Relaxed structures from a DFT study of an N vacancy near the interface of pseudomorphic Al0.25Ga0.75N on GaN(0001)

They can include metastable forms and reference structures, such as a clean host or a free molecule. Learned potentials proposed many of the starting structures, and made any amorphous part.

A periodic cell (Al20Ga140N159, charge +1), relaxed in r2SCAN:
319
Lattice="12.7344 0 0 0 11.0283 0 0 0 25.7721" pbc="T T T"
N -0.001 1.841 0.708
N 3.186 1.838 0.658
N 6.366 1.843 0.707
N 9.546 1.838 0.658
N 1.59 4.595 0.711
N 4.777 4.595 0.71
N 7.955 4.595 0.71
N 11.142 4.595 0.71
N -0.001 7.353 0.665
N 3.184 7.356 0.71
N 6.366 7.354 0.665
N 9.549 7.356 0.71
N 1.593 10.11 0.709
N 4.773 10.113 0.704
N 7.959 10.113 0.704
N 11.14 10.11 0.709
Ga 1.596 0.923 1.339
Ga 4.768 0.923 1.344
Ga 7.964 0.923 1.344
Ga 11.136 0.923 1.339
Ga 3.181 3.67 1.342
Ga 9.551 3.67 1.342
Ga 1.585 6.438 1.342
Ga 4.779 6.439 1.344
Ga 7.953 6.439 1.344
Ga 11.147 6.438 1.342
Ga -0.001 9.185 1.341
Ga 6.366 9.187 1.34
Ga -0.001 3.677 1.353
Ga 6.366 3.678 1.357
Ga 3.182 9.193 1.352
Ga 9.55 9.193 1.352
N 1.593 0.921 3.291
N 4.773 0.921 3.292
N 7.959 0.921 3.292
N 11.139 0.921 3.291
N 3.183 3.674 3.292
N 6.366 3.676 3.301
N 9.549 3.674 3.292
N 12.733 3.676 3.3
N 1.589 6.435 3.293
N 4.776 6.434 3.293
N 7.956 6.434 3.293
N 11.143 6.435 3.293
N 3.183 9.191 3.299
N 6.366 9.189 3.291
N 9.548 9.191 3.299
N 12.733 9.189 3.292
Ga -0.001 1.837 3.934
Ga 3.182 1.838 3.939
Ga 6.366 1.837 3.937
Ga 9.55 1.838 3.939
Ga 1.591 4.596 3.935
Ga 4.773 4.596 3.936
Ga 7.959 4.596 3.936
Ga 11.141 4.596 3.935
Ga -0.001 7.353 3.938
Ga 3.182 7.352 3.935
Ga 6.366 7.353 3.939
Ga 9.55 7.352 3.935
Ga 1.59 10.11 3.934
Ga 4.775 10.11 3.936
Ga 7.957 10.11 3.936
Ga 11.142 10.11 3.934
N -0.001 1.837 5.887
N 3.183 1.837 5.889
N 6.366 1.837 5.888
N 9.549 1.837 5.889
N 1.591 4.595 5.887
N 4.774 4.595 5.888
N 7.958 4.595 5.888
N 11.141 4.595 5.887
N -0.001 7.352 5.889
N 3.183 7.352 5.888
N 6.366 7.352 5.889
N 9.549 7.352 5.888
N 1.591 10.109 5.887
N 4.775 10.109 5.888
N 7.957 10.109 5.888
N 11.141 10.109 5.887
Ga 1.59 0.918 6.527
Ga 4.774 0.918 6.528
Ga 7.957 0.918 6.528
Ga 11.142 0.918 6.527
Ga 3.182 3.676 6.527
Ga 6.366 3.676 6.528
Ga 9.55 3.676 6.527
Ga 12.733 3.675 6.526
Ga 1.591 6.432 6.527
Ga 4.774 6.433 6.527
Ga 7.958 6.433 6.527
Ga 11.141 6.432 6.527
Ga -0.001 9.19 6.526
Ga 3.182 9.19 6.527
Ga 6.366 9.19 6.528
Ga 9.55 9.19 6.527
N 1.59 0.917 8.48
N 4.774 0.917 8.481
N 7.957 0.917 8.481
N 11.141 0.917 8.48
N 3.182 3.675 8.481
N 6.366 3.674 8.484
N 9.549 3.675 8.481
N 12.733 3.674 8.482
N 1.591 6.431 8.48
N 4.774 6.431 8.481
N 7.958 6.431 8.481
N 11.141 6.431 8.48
N 3.182 9.189 8.483
N 6.366 9.189 8.481
N 9.549 9.189 8.483
N 12.733 9.189 8.48
Ga -0.001 1.835 9.117
Ga 3.182 1.836 9.116
Ga 6.366 1.835 9.119
Ga 9.55 1.836 9.116
Ga 1.592 4.594 9.117
Ga 4.773 4.594 9.118
Ga 7.959 4.594 9.118
Ga 11.14 4.594 9.117
Ga 3.183 7.349 9.117
Ga 9.549 7.349 9.117
Ga -0.001 7.351 9.114
Ga 6.366 7.35 9.116
Ga 1.589 10.108 9.117
Ga 4.775 10.108 9.118
Ga 7.957 10.108 9.118
Ga 11.142 10.108 9.117
N -0.001 1.833 11.075
N 3.183 1.836 11.071
N 6.366 1.833 11.077
N 9.549 1.836 11.071
N 1.593 4.593 11.075
N 4.772 4.593 11.076
N 7.96 4.593 11.076
N 11.139 4.593 11.075
N -0.001 7.35 11.069
N 3.183 7.347 11.075
N 6.366 7.349 11.071
N 9.549 7.347 11.075
N 1.589 10.108 11.075
N 4.777 10.108 11.076
N 7.955 10.108 11.076
N 11.143 10.108 11.075
Ga 1.592 0.917 11.71
Ga 4.772 0.917 11.711
Ga 7.959 0.917 11.711
Ga 11.14 0.917 11.71
Ga 3.183 3.672 11.712
Ga 6.366 3.674 11.7
Ga 9.549 3.672 11.711
Ga 12.733 3.673 11.699
Ga 1.589 6.431 11.709
Ga 4.776 6.431 11.711
Ga 7.956 6.431 11.711
Ga 11.143 6.431 11.709
Ga -0.001 9.186 11.709
Ga 3.182 9.187 11.699
Ga 6.366 9.186 11.711
Ga 9.55 9.187 11.699
N 12.733 3.673 13.649
N 1.622 0.934 13.674
N 4.744 0.933 13.676
N 7.988 0.934 13.676
N 11.11 0.934 13.674
N 3.183 3.637 13.676
N 9.548 3.637 13.676
N 6.366 3.672 13.653
N 1.56 6.448 13.672
N 4.805 6.446 13.675
N 7.927 6.446 13.675
N 11.172 6.448 13.672
N 3.182 9.187 13.65
N 6.366 9.151 13.675
N 9.549 9.187 13.65
N 12.733 9.152 13.672
Ga -0.001 1.835 14.284
Al 3.182 1.834 14.274
Ga 6.366 1.835 14.284
Al 9.55 1.834 14.274
Ga 1.59 4.592 14.283
Ga 4.775 4.591 14.288
Ga 7.957 4.59 14.288
Ga 11.142 4.592 14.283
Al -0.001 7.349 14.271
Ga 3.182 7.348 14.283
Al 6.366 7.348 14.272
Ga 9.55 7.348 14.283
Ga 1.59 10.106 14.283
Ga 4.773 10.105 14.283
Ga 7.958 10.105 14.283
Ga 11.142 10.106 14.283
N 3.185 1.833 16.175
N 9.548 1.833 16.175
N -0.001 1.87 16.245
N 1.56 4.574 16.244
N 11.172 4.574 16.244
N -0.001 7.349 16.168
N 6.366 7.347 16.17
N 3.183 7.383 16.244
N 9.549 7.383 16.244
N 1.621 10.088 16.244
N 4.743 10.088 16.249
N 7.989 10.088 16.248
N 11.111 10.088 16.244
N 6.366 1.869 16.252
N 4.809 4.57 16.255
N 7.923 4.57 16.255
Ga 1.595 0.918 16.843
Ga 4.769 0.917 16.837
Ga 7.963 0.917 16.837
Ga 11.137 0.918 16.843
Ga 3.179 3.667 16.842
Al 6.366 3.666 16.846
Ga 9.552 3.667 16.842
Al 12.733 3.673 16.839
Ga 1.584 6.433 16.841
Ga 4.779 6.434 16.841
Ga 7.953 6.434 16.841
Ga 11.148 6.433 16.841
Ga -0.001 9.179 16.842
Al 3.18 9.185 16.837
Ga 6.366 9.177 16.84
Al 9.552 9.185 16.837
N 12.733 3.673 18.734
N 3.181 9.187 18.733
N 9.55 9.187 18.733
N 1.626 0.937 18.806
N 4.746 0.932 18.819
N 7.986 0.932 18.819
N 11.106 0.936 18.806
N 3.181 3.635 18.805
N 9.55 3.635 18.805
N 6.366 3.655 18.767
N 1.557 6.449 18.803
N 4.807 6.446 18.805
N 7.925 6.446 18.805
N 11.175 6.45 18.803
N 6.366 9.144 18.802
N 12.733 9.15 18.803
Ga -0.001 1.843 19.402
Al 3.179 1.839 19.401
Ga 6.366 1.822 19.402
Al 9.553 1.839 19.401
Ga 1.581 4.591 19.404
Ga 4.769 4.592 19.398
Ga 7.963 4.592 19.398
Ga 11.15 4.592 19.404
Al 6.366 7.345 19.402
Al -0.001 7.351 19.404
Ga 3.179 7.354 19.401
Ga 9.553 7.355 19.401
Ga 1.594 10.103 19.403
Ga 4.768 10.089 19.398
Ga 7.964 10.089 19.398
Ga 11.138 10.103 19.403
N 3.204 1.842 21.294
N 9.528 1.841 21.294
N 6.366 7.348 21.294
N -0.001 7.353 21.294
N -0.001 1.877 21.364
N 1.559 4.575 21.364
N 4.801 4.575 21.361
N 7.93 4.576 21.361
N 11.172 4.575 21.364
N 3.181 7.393 21.362
N 9.551 7.393 21.362
N 1.625 10.092 21.363
N 4.748 10.089 21.359
N 7.984 10.089 21.359
N 11.107 10.092 21.363
Ga 1.595 0.918 21.972
Ga 4.766 0.905 21.96
Ga 7.966 0.905 21.96
Ga 11.137 0.918 21.972
Ga 3.173 3.671 21.977
Ga 9.559 3.671 21.977
Al 12.733 3.678 21.972
Al 6.366 3.81 22.008
Ga 1.581 6.438 21.972
Ga 11.151 6.438 21.972
Ga 4.772 6.457 21.974
Ga 7.96 6.457 21.974
Ga -0.001 9.182 21.971
Al 3.175 9.19 21.972
Ga 6.366 9.174 21.973
Al 9.557 9.191 21.972
N 1.628 0.941 23.922
N 4.752 0.947 23.903
N 7.98 0.947 23.903
N 11.104 0.941 23.922
N 3.182 3.639 23.925
N 9.55 3.639 23.925
N 6.366 3.673 23.856
N 12.733 3.678 23.862
N 1.556 6.456 23.925
N 4.809 6.453 23.924
N 7.923 6.453 23.924
N 11.176 6.456 23.925
N 6.366 9.148 23.922
N -0.001 9.153 23.924
N 3.185 9.194 23.86
N 9.547 9.194 23.86
Ga -0.001 1.845 24.533
Al 3.18 1.843 24.537
Ga 6.366 1.843 24.542
Al 9.552 1.843 24.537
Ga 1.582 4.597 24.536
Ga 4.764 4.599 24.543
Ga 7.968 4.599 24.543
Ga 11.15 4.597 24.536
Al -0.001 7.355 24.542
Ga 3.179 7.36 24.536
Al 6.366 7.351 24.546
Ga 9.553 7.36 24.536
Ga 1.593 10.108 24.535
Ga 4.772 10.102 24.532
Ga 7.96 10.102 24.532
Ga 11.139 10.108 24.535

A periodic cell (Al20Ga140N159, charge +3), relaxed in HSE06:
319
Lattice="12.7344 0 0 0 11.0283 0 0 0 25.7721" pbc="T T T"
N -0.001 1.84 0.712
N 3.183 1.839 0.676
N 6.366 1.84 0.689
N 9.549 1.839 0.676
N 1.589 4.594 0.713
N 4.775 4.594 0.723
N 7.957 4.594 0.723
N 11.143 4.594 0.713
N -0.001 7.353 0.665
N 3.184 7.355 0.711
N 6.366 7.351 0.668
N 9.548 7.355 0.711
N 1.594 10.109 0.709
N 4.773 10.107 0.723
N 7.959 10.107 0.723
N 11.138 10.109 0.709
Ga 1.591 0.918 1.359
Ga 4.769 0.923 1.36
Ga 7.963 0.923 1.36
Ga 11.14 0.918 1.359
Ga 3.175 3.673 1.366
Ga 6.366 3.675 1.372
Ga 9.557 3.673 1.366
Ga 12.733 3.677 1.369
Ga 1.583 6.437 1.354
Ga 4.778 6.441 1.363
Ga 7.954 6.441 1.363
Ga 11.149 6.437 1.354
Ga -0.001 9.183 1.352
Ga 3.175 9.188 1.373
Ga 6.366 9.178 1.368
Ga 9.557 9.188 1.373
N 1.592 0.92 3.299
N 4.774 0.921 3.297
N 7.957 0.921 3.297
N 11.139 0.92 3.299
N 3.182 3.674 3.303
N 6.366 3.673 3.304
N 9.55 3.674 3.303
N 12.733 3.676 3.306
N 1.589 6.435 3.297
N 4.776 6.434 3.301
N 7.955 6.434 3.301
N 11.143 6.435 3.297
N 3.182 9.19 3.307
N 6.366 9.187 3.303
N 9.549 9.19 3.307
N 12.733 9.189 3.295
Ga -0.001 1.838 3.948
Ga 1.59 4.597 3.949
Ga 4.773 4.595 3.95
Ga 7.959 4.595 3.95
Ga 11.142 4.597 3.949
Ga -0.001 7.353 3.948
Ga 3.181 7.351 3.949
Ga 9.551 7.351 3.949
Ga 1.588 10.109 3.948
Ga 4.774 10.11 3.95
Ga 7.958 10.11 3.95
Ga 11.144 10.109 3.948
Ga 3.182 1.838 3.952
Ga 6.366 1.837 3.953
Ga 9.55 1.838 3.952
Ga 6.366 7.351 3.956
N -0.001 1.838 5.894
N 3.184 1.838 5.896
N 6.366 1.838 5.897
N 9.549 1.838 5.896
N 1.591 4.595 5.894
N 4.775 4.595 5.895
N 7.957 4.595 5.895
N 11.141 4.595 5.894
N -0.001 7.352 5.893
N 3.183 7.352 5.895
N 6.366 7.353 5.899
N 9.549 7.352 5.895
N 1.591 10.11 5.894
N 4.775 10.111 5.895
N 7.957 10.111 5.895
N 11.142 10.11 5.894
Ga 1.59 0.919 6.534
Ga 4.774 0.919 6.537
Ga 7.957 0.919 6.537
Ga 11.142 0.919 6.534
Ga 3.182 3.676 6.535
Ga 6.366 3.676 6.537
Ga 9.55 3.676 6.535
Ga 12.733 3.676 6.533
Ga 1.59 6.433 6.533
Ga 4.773 6.432 6.535
Ga 7.959 6.432 6.535
Ga 11.142 6.433 6.533
Ga -0.001 9.19 6.532
Ga 3.182 9.19 6.534
Ga 6.366 9.192 6.536
Ga 9.55 9.19 6.534
N 1.591 0.919 8.486
N 4.775 0.919 8.49
N 7.957 0.919 8.49
N 11.141 0.919 8.486
N 3.183 3.676 8.488
N 6.366 3.675 8.492
N 9.549 3.676 8.488
N 12.733 3.676 8.487
N 1.591 6.433 8.484
N 4.774 6.432 8.487
N 7.958 6.432 8.487
N 11.141 6.433 8.484
N 3.183 9.191 8.489
N 6.366 9.191 8.489
N 9.549 9.191 8.489
N 12.733 9.19 8.484
Ga -0.001 1.837 9.116
Ga 3.183 1.838 9.118
Ga 6.366 1.837 9.123
Ga 9.55 1.838 9.118
Ga 1.591 4.596 9.116
Ga 4.774 4.595 9.121
Ga 7.959 4.595 9.121
Ga 11.141 4.596 9.116
Ga -0.001 7.352 9.114
Ga 3.182 7.351 9.116
Ga 6.366 7.352 9.114
Ga 9.55 7.351 9.116
Ga 1.589 10.11 9.116
Ga 4.775 10.11 9.12
Ga 7.957 10.11 9.12
Ga 11.143 10.11 9.116
N -0.001 1.836 11.075
N 3.184 1.837 11.078
N 6.366 1.836 11.089
N 9.548 1.837 11.078
N 1.592 4.597 11.075
N 4.774 4.596 11.084
N 7.958 4.596 11.084
N 11.14 4.597 11.075
N 3.182 7.349 11.076
N 9.55 7.349 11.076
N -0.001 7.352 11.07
N 6.366 7.352 11.071
N 1.587 10.11 11.075
N 4.776 10.113 11.084
N 7.956 10.113 11.084
N 11.145 10.11 11.075
Ga 1.59 0.919 11.7
Ga 4.772 0.921 11.709
Ga 7.96 0.921 11.709
Ga 11.142 0.918 11.7
Ga 3.179 3.676 11.7
Ga 6.366 3.676 11.699
Ga 9.552 3.675 11.7
Ga 12.733 3.676 11.69
Ga 1.587 6.434 11.701
Ga 4.775 6.437 11.701
Ga 7.957 6.437 11.701
Ga 11.145 6.434 11.701
Ga -0.001 9.187 11.701
Ga 3.179 9.189 11.689
Ga 6.366 9.186 11.699
Ga 9.553 9.189 11.689
N 12.733 3.675 13.646
N 3.178 9.189 13.646
N 9.553 9.189 13.646
N 1.618 0.935 13.669
N 4.747 0.937 13.695
N 7.985 0.937 13.695
N 11.114 0.935 13.669
N 3.179 3.644 13.67
N 9.553 3.644 13.67
N 6.366 3.674 13.672
N 1.559 6.45 13.67
N 4.803 6.454 13.671
N 7.929 6.453 13.671
N 11.173 6.45 13.67
N 6.366 9.152 13.671
N 12.733 9.155 13.671
Al 3.17 1.843 14.249
Al 9.562 1.843 14.249
Ga -0.001 1.841 14.268
Ga 6.366 1.84 14.276
Ga 1.585 4.597 14.269
Ga 4.764 4.602 14.261
Ga 7.968 4.602 14.261
Ga 11.147 4.597 14.269
Al 6.366 7.349 14.257
Al -0.001 7.353 14.258
Ga 3.178 7.353 14.268
Ga 9.555 7.353 14.268
Ga 1.588 10.108 14.269
Ga 4.77 10.094 14.257
Ga 7.962 10.094 14.257
Ga 11.143 10.108 14.269
N 3.164 1.846 16.158
N 9.568 1.846 16.158
N -0.001 1.875 16.239
N 1.558 4.578 16.239
N 4.791 4.59 16.234
N 7.941 4.59 16.234
N 11.174 4.578 16.239
N -0.001 7.353 16.163
N 3.177 7.385 16.239
N 6.366 7.351 16.166
N 9.556 7.385 16.239
N 1.619 10.094 16.24
N 4.739 10.072 16.234
N 7.993 10.072 16.234
N 11.113 10.093 16.24
N 6.366 1.872 16.332
Ga 1.583 0.919 16.823
Ga 4.707 0.888 16.757
Ga 8.025 0.888 16.757
Ga 11.149 0.919 16.823
Ga 3.173 3.677 16.822
Al 6.366 3.738 16.771
Ga 9.559 3.677 16.822
Al 12.733 3.678 16.822
Ga 1.578 6.435 16.823
Ga 4.774 6.449 16.822
Ga 7.958 6.449 16.822
Ga 11.154 6.435 16.823
Al 3.168 9.181 16.82
Ga 6.366 9.174 16.819
Al 9.563 9.181 16.82
Ga 12.733 9.179 16.825
N 6.366 3.711 18.715
N 12.733 3.678 18.726
N 3.179 9.191 18.726
N 9.553 9.191 18.726
N 1.625 0.939 18.797
N 4.724 0.923 18.789
N 8.008 0.924 18.789
N 11.107 0.939 18.797
Ga 6.366 1.837 18.819
N 3.185 3.639 18.799
N 9.547 3.639 18.799
N 1.555 6.449 18.793
N 11.177 6.449 18.793
N 4.806 6.456 18.798
N 7.926 6.456 18.798
N 6.366 9.155 18.8
N 12.733 9.153 18.797
Al 3.171 1.847 19.374
Al 9.561 1.847 19.375
Ga -0.001 1.851 19.372
Ga 1.578 4.595 19.389
Ga 4.762 4.605 19.373
Ga 7.97 4.605 19.373
Ga 11.154 4.595 19.389
Al 6.366 7.35 19.387
Al -0.001 7.352 19.389
Ga 3.17 7.356 19.374
Ga 9.562 7.356 19.374
Ga 1.59 10.106 19.384
Ga 4.763 10.085 19.368
Ga 7.969 10.085 19.369
Ga 11.142 10.106 19.385
N -0.001 1.891 21.343
N 3.18 1.852 21.281
N 9.552 1.852 21.281
N 4.789 4.594 21.348
N 7.943 4.594 21.348
N -0.001 7.351 21.286
N 3.16 7.382 21.342
N 6.366 7.355 21.292
N 9.572 7.382 21.342
N 4.735 10.061 21.348
N 7.997 10.061 21.348
N 1.561 4.571 21.356
N 11.171 4.571 21.356
N 1.622 10.098 21.357
N 11.11 10.098 21.357
Ga 1.538 0.919 21.97
Ga 11.194 0.919 21.97
Ga 3.166 3.683 21.99
Ga 9.566 3.683 21.99
Al 12.733 3.686 21.97
Ga 1.566 6.427 21.969
Ga 11.166 6.427 21.969
Ga 4.745 6.5 21.969
Ga 7.987 6.5 21.969
Al 3.136 9.145 21.967
Al 9.595 9.145 21.967
Ga 6.366 9.169 21.992
Ga 12.733 9.171 21.969
Ga 4.405 0.712 22.099
Ga 8.328 0.712 22.1
Al 6.366 4.132 22.115
N 1.628 0.942 23.915
N 4.736 0.935 23.926
N 7.996 0.935 23.926
N 11.104 0.942 23.915
N 3.181 3.638 23.928
N 9.551 3.638 23.928
N 6.366 3.682 23.867
N 12.733 3.676 23.858
N 4.809 6.449 23.916
N 7.923 6.449 23.916
N 1.556 6.454 23.919
N 11.176 6.454 23.919
N 6.366 9.146 23.928
N 3.185 9.193 23.852
N 9.546 9.193 23.852
N 12.733 9.153 23.918
Ga 6.366 1.846 24.537
Ga -0.001 1.851 24.55
Ga 1.573 4.6 24.548
Ga 11.158 4.6 24.548
Al -0.001 7.355 24.549
Ga 3.171 7.355 24.549
Ga 9.561 7.355 24.549
Ga 1.59 10.105 24.545
Ga 11.142 10.105 24.545
Al 3.155 1.858 24.579
Al 9.577 1.859 24.579
Ga 4.742 4.606 24.578
Ga 7.99 4.606 24.578
Al 6.366 7.342 24.558
Ga 4.77 10.066 24.578
Ga 7.962 10.066 24.578

A periodic cell (Al20Ga140N159, charge +2, net moment 1 μB), relaxed in HSE06:
319
Lattice="12.7344 0 0 0 11.0283 0 0 0 25.7721" pbc="T T T"
N -0.001 1.841 0.71
N 3.184 1.839 0.668
N 6.366 1.841 0.697
N 9.548 1.839 0.668
N 1.589 4.595 0.711
N 4.776 4.595 0.716
N 7.956 4.595 0.716
N 11.143 4.595 0.711
N -0.001 7.353 0.665
N 3.183 7.356 0.711
N 6.366 7.353 0.667
N 9.549 7.356 0.711
N 1.593 10.11 0.709
N 4.773 10.11 0.714
N 7.959 10.11 0.714
N 11.139 10.11 0.709
Ga 1.593 0.921 1.349
Ga 11.139 0.921 1.349
Ga 1.584 6.438 1.347
Ga 11.148 6.438 1.347
Ga -0.001 9.184 1.345
Ga 4.769 0.923 1.351
Ga 7.963 0.923 1.351
Ga 3.178 3.672 1.353
Ga 6.366 3.677 1.363
Ga 9.554 3.672 1.353
Ga 12.733 3.677 1.361
Ga 4.778 6.44 1.352
Ga 7.954 6.44 1.352
Ga 3.178 9.19 1.363
Ga 6.366 9.183 1.354
Ga 9.553 9.19 1.363
N 1.593 0.921 3.295
N 4.774 0.921 3.294
N 7.958 0.921 3.294
N 11.139 0.921 3.295
N 3.182 3.675 3.297
N 6.366 3.675 3.302
N 9.549 3.675 3.297
N 12.733 3.677 3.303
N 1.589 6.435 3.294
N 4.776 6.435 3.297
N 7.955 6.435 3.297
N 11.143 6.435 3.294
N 3.183 9.191 3.303
N 6.366 9.189 3.297
N 9.549 9.191 3.303
N 12.733 9.189 3.293
Ga -0.001 1.838 3.94
Ga 3.182 1.838 3.944
Ga 6.366 1.838 3.944
Ga 9.55 1.838 3.944
Ga 1.591 4.597 3.941
Ga 4.773 4.596 3.942
Ga 7.959 4.596 3.942
Ga 11.141 4.597 3.941
Ga -0.001 7.353 3.942
Ga 3.182 7.352 3.941
Ga 6.366 7.352 3.946
Ga 9.55 7.352 3.941
Ga 1.589 10.11 3.94
Ga 4.775 10.111 3.942
Ga 7.957 10.111 3.942
Ga 11.143 10.11 3.94
N -0.001 1.838 5.89
N 3.183 1.838 5.892
N 6.366 1.838 5.892
N 9.549 1.838 5.892
N 1.591 4.596 5.89
N 4.774 4.595 5.891
N 7.958 4.595 5.891
N 11.141 4.596 5.89
N -0.001 7.353 5.891
N 3.183 7.352 5.891
N 6.366 7.353 5.894
N 9.55 7.352 5.891
N 1.591 10.11 5.89
N 4.775 10.11 5.891
N 7.957 10.11 5.891
N 11.142 10.11 5.89
Ga 1.59 0.919 6.529
Ga 4.774 0.919 6.531
Ga 7.957 0.919 6.531
Ga 11.142 0.919 6.529
Ga -0.001 3.676 6.529
Ga 3.182 3.677 6.53
Ga 6.366 3.676 6.531
Ga 9.55 3.677 6.53
Ga 1.591 6.434 6.529
Ga 4.774 6.433 6.53
Ga 7.958 6.433 6.53
Ga 11.141 6.434 6.529
Ga -0.001 9.191 6.528
Ga 3.182 9.191 6.529
Ga 6.366 9.191 6.531
Ga 9.55 9.191 6.529
N 1.591 0.919 8.483
N 4.775 0.919 8.485
N 7.957 0.919 8.485
N 11.141 0.919 8.483
N 3.183 3.676 8.484
N 6.366 3.676 8.487
N 9.549 3.676 8.484
N 12.733 3.676 8.484
N 1.591 6.433 8.482
N 4.774 6.433 8.484
N 7.958 6.433 8.484
N 11.141 6.433 8.482
N -0.001 9.191 8.482
N 3.183 9.191 8.485
N 6.366 9.191 8.485
N 9.549 9.191 8.485
Ga -0.001 1.837 9.116
Ga 3.182 1.838 9.115
Ga 6.366 1.837 9.12
Ga 9.55 1.838 9.115
Ga 1.591 4.596 9.116
Ga 4.773 4.596 9.118
Ga 7.959 4.596 9.118
Ga 11.141 4.596 9.116
Ga -0.001 7.352 9.113
Ga 3.182 7.351 9.116
Ga 6.366 7.352 9.114
Ga 9.55 7.351 9.116
Ga 1.589 10.11 9.116
Ga 4.775 10.11 9.118
Ga 7.957 10.11 9.118
Ga 11.143 10.11 9.116
N -0.001 1.835 11.075
N 3.183 1.837 11.073
N 6.366 1.835 11.082
N 9.549 1.837 11.073
N 1.593 4.596 11.075
N 4.773 4.596 11.079
N 7.96 4.596 11.079
N 11.139 4.596 11.075
N 3.182 7.349 11.075
N 9.55 7.349 11.075
N -0.001 7.352 11.069
N 6.366 7.352 11.071
N 1.588 10.11 11.075
N 4.776 10.111 11.079
N 7.956 10.111 11.079
N 11.144 10.11 11.075
Ga 1.591 0.919 11.704
Ga 4.772 0.92 11.708
Ga 7.96 0.92 11.708
Ga 11.141 0.919 11.704
Ga -0.001 3.676 11.693
Ga 3.181 3.675 11.704
Ga 6.366 3.676 11.697
Ga 9.551 3.674 11.704
Ga 1.588 6.434 11.705
Ga 4.776 6.435 11.705
Ga 7.957 6.435 11.705
Ga 11.144 6.434 11.705
Ga -0.001 9.187 11.705
Ga 3.18 9.189 11.693
Ga 6.366 9.187 11.704
Ga 9.552 9.189 11.693
N 12.733 3.675 13.648
N 3.18 9.189 13.648
N 9.551 9.189 13.648
N 1.619 0.935 13.672
N 4.745 0.936 13.683
N 7.987 0.936 13.683
N 11.113 0.935 13.672
N 3.181 3.642 13.673
N 9.551 3.642 13.673
N 6.366 3.675 13.659
N 1.56 6.45 13.671
N 11.172 6.45 13.671
N 4.803 6.451 13.673
N 7.929 6.451 13.673
N 6.366 9.153 13.673
N 12.733 9.155 13.671
Ga -0.001 1.84 14.276
Al 3.176 1.84 14.259
Ga 6.366 1.84 14.276
Al 9.556 1.84 14.259
Ga 1.587 4.595 14.276
Ga 4.77 4.598 14.272
Ga 7.962 4.597 14.272
Ga 11.145 4.595 14.276
Al 6.366 7.35 14.263
Al -0.001 7.352 14.264
Ga 3.18 7.352 14.275
Ga 9.553 7.352 14.275
Ga 1.59 10.108 14.276
Ga 4.771 10.101 14.269
Ga 7.961 10.101 14.269
Ga 11.142 10.108 14.276
N 3.175 1.841 16.166
N 9.558 1.841 16.166
N -0.001 1.873 16.243
N 1.559 4.577 16.242
N 4.8 4.582 16.243
N 7.932 4.582 16.243
N 11.172 4.577 16.242
N -0.001 7.352 16.166
N 3.18 7.385 16.242
N 6.366 7.351 16.168
N 9.552 7.385 16.242
N 1.62 10.092 16.242
N 4.742 10.083 16.241
N 7.99 10.083 16.241
N 11.112 10.092 16.242
N 6.366 1.872 16.277
Ga 1.589 0.92 16.832
Ga 4.741 0.907 16.79
Ga 7.991 0.907 16.79
Ga 11.142 0.92 16.832
Ga 3.176 3.672 16.83
Al 6.366 3.701 16.8
Ga 9.556 3.672 16.83
Al 12.733 3.676 16.83
Ga 1.58 6.436 16.832
Ga 4.777 6.443 16.83
Ga 7.955 6.443 16.83
Ga 11.152 6.436 16.832
Al 3.174 9.185 16.828
Ga 6.366 9.176 16.827
Al 9.557 9.185 16.828
Ga 12.733 9.18 16.833
N 6.366 3.689 18.735
N 12.733 3.676 18.73
N 3.18 9.19 18.73
N 9.551 9.19 18.73
N 1.625 0.938 18.801
N 4.732 0.927 18.801
N 8 0.927 18.801
N 11.107 0.938 18.801
N 3.183 3.638 18.801
N 9.548 3.638 18.801
N 1.557 6.45 18.798
N 4.806 6.452 18.801
N 7.926 6.452 18.801
N 11.175 6.45 18.798
N 6.366 9.151 18.8
N 12.733 9.153 18.8
Ga 6.366 1.833 19.091
Ga -0.001 1.848 19.389
Al 3.171 1.845 19.388
Al 9.561 1.845 19.388
Ga 1.578 4.594 19.396
Ga 4.763 4.601 19.386
Ga 7.969 4.601 19.386
Ga 11.153 4.594 19.396
Al 6.366 7.348 19.395
Al -0.001 7.352 19.396
Ga 3.174 7.356 19.389
Ga 9.558 7.357 19.389
Ga 1.592 10.104 19.395
Ga 4.765 10.083 19.384
Ga 7.967 10.084 19.384
Ga 11.14 10.104 19.395
N 3.188 1.847 21.287
N 9.544 1.847 21.287
N -0.001 7.352 21.29
N 6.366 7.353 21.293
N 12.733 1.882 21.354
N 1.56 4.573 21.36
N 4.796 4.584 21.354
N 7.936 4.584 21.354
N 11.171 4.574 21.36
N 3.173 7.387 21.354
N 9.559 7.388 21.354
N 1.623 10.095 21.36
N 4.742 10.075 21.353
N 7.99 10.075 21.353
N 11.109 10.095 21.36
Ga 4.592 0.815 22.031
Ga 8.139 0.815 22.031
Ga 1.568 0.917 21.973
Ga 11.164 0.917 21.973
Ga 3.169 3.678 21.983
Ga 9.562 3.677 21.983
Al 12.733 3.681 21.971
Ga 1.574 6.433 21.97
Ga 11.158 6.434 21.97
Ga 4.763 6.475 21.973
Ga 7.969 6.475 21.973
Al 3.156 9.169 21.972
Ga 6.366 9.171 21.983
Al 9.576 9.169 21.972
Ga 12.733 9.176 21.97
Al 6.366 3.934 22.051
N 1.627 0.941 23.919
N 4.742 0.939 23.922
N 7.99 0.939 23.922
N 11.105 0.941 23.919
N 3.182 3.638 23.926
N 9.55 3.639 23.926
N 6.366 3.68 23.865
N 12.733 3.677 23.86
N 1.556 6.454 23.922
N 4.808 6.452 23.921
N 7.924 6.452 23.921
N 11.176 6.455 23.922
N 6.366 9.149 23.925
N 3.184 9.193 23.858
N 9.547 9.193 23.858
N 12.733 9.153 23.921
Ga -0.001 1.849 24.542
Ga 6.366 1.846 24.538
Ga 1.578 4.598 24.541
Ga 11.154 4.598 24.541
Al -0.001 7.355 24.545
Ga 3.175 7.357 24.542
Ga 9.557 7.358 24.542
Ga 1.592 10.107 24.54
Ga 11.14 10.106 24.54
Al 3.165 1.851 24.56
Al 9.567 1.851 24.56
Ga 4.755 4.604 24.559
Ga 7.977 4.604 24.559
Al 6.366 7.347 24.552
Ga 4.769 10.083 24.557
Ga 7.963 10.083 24.557
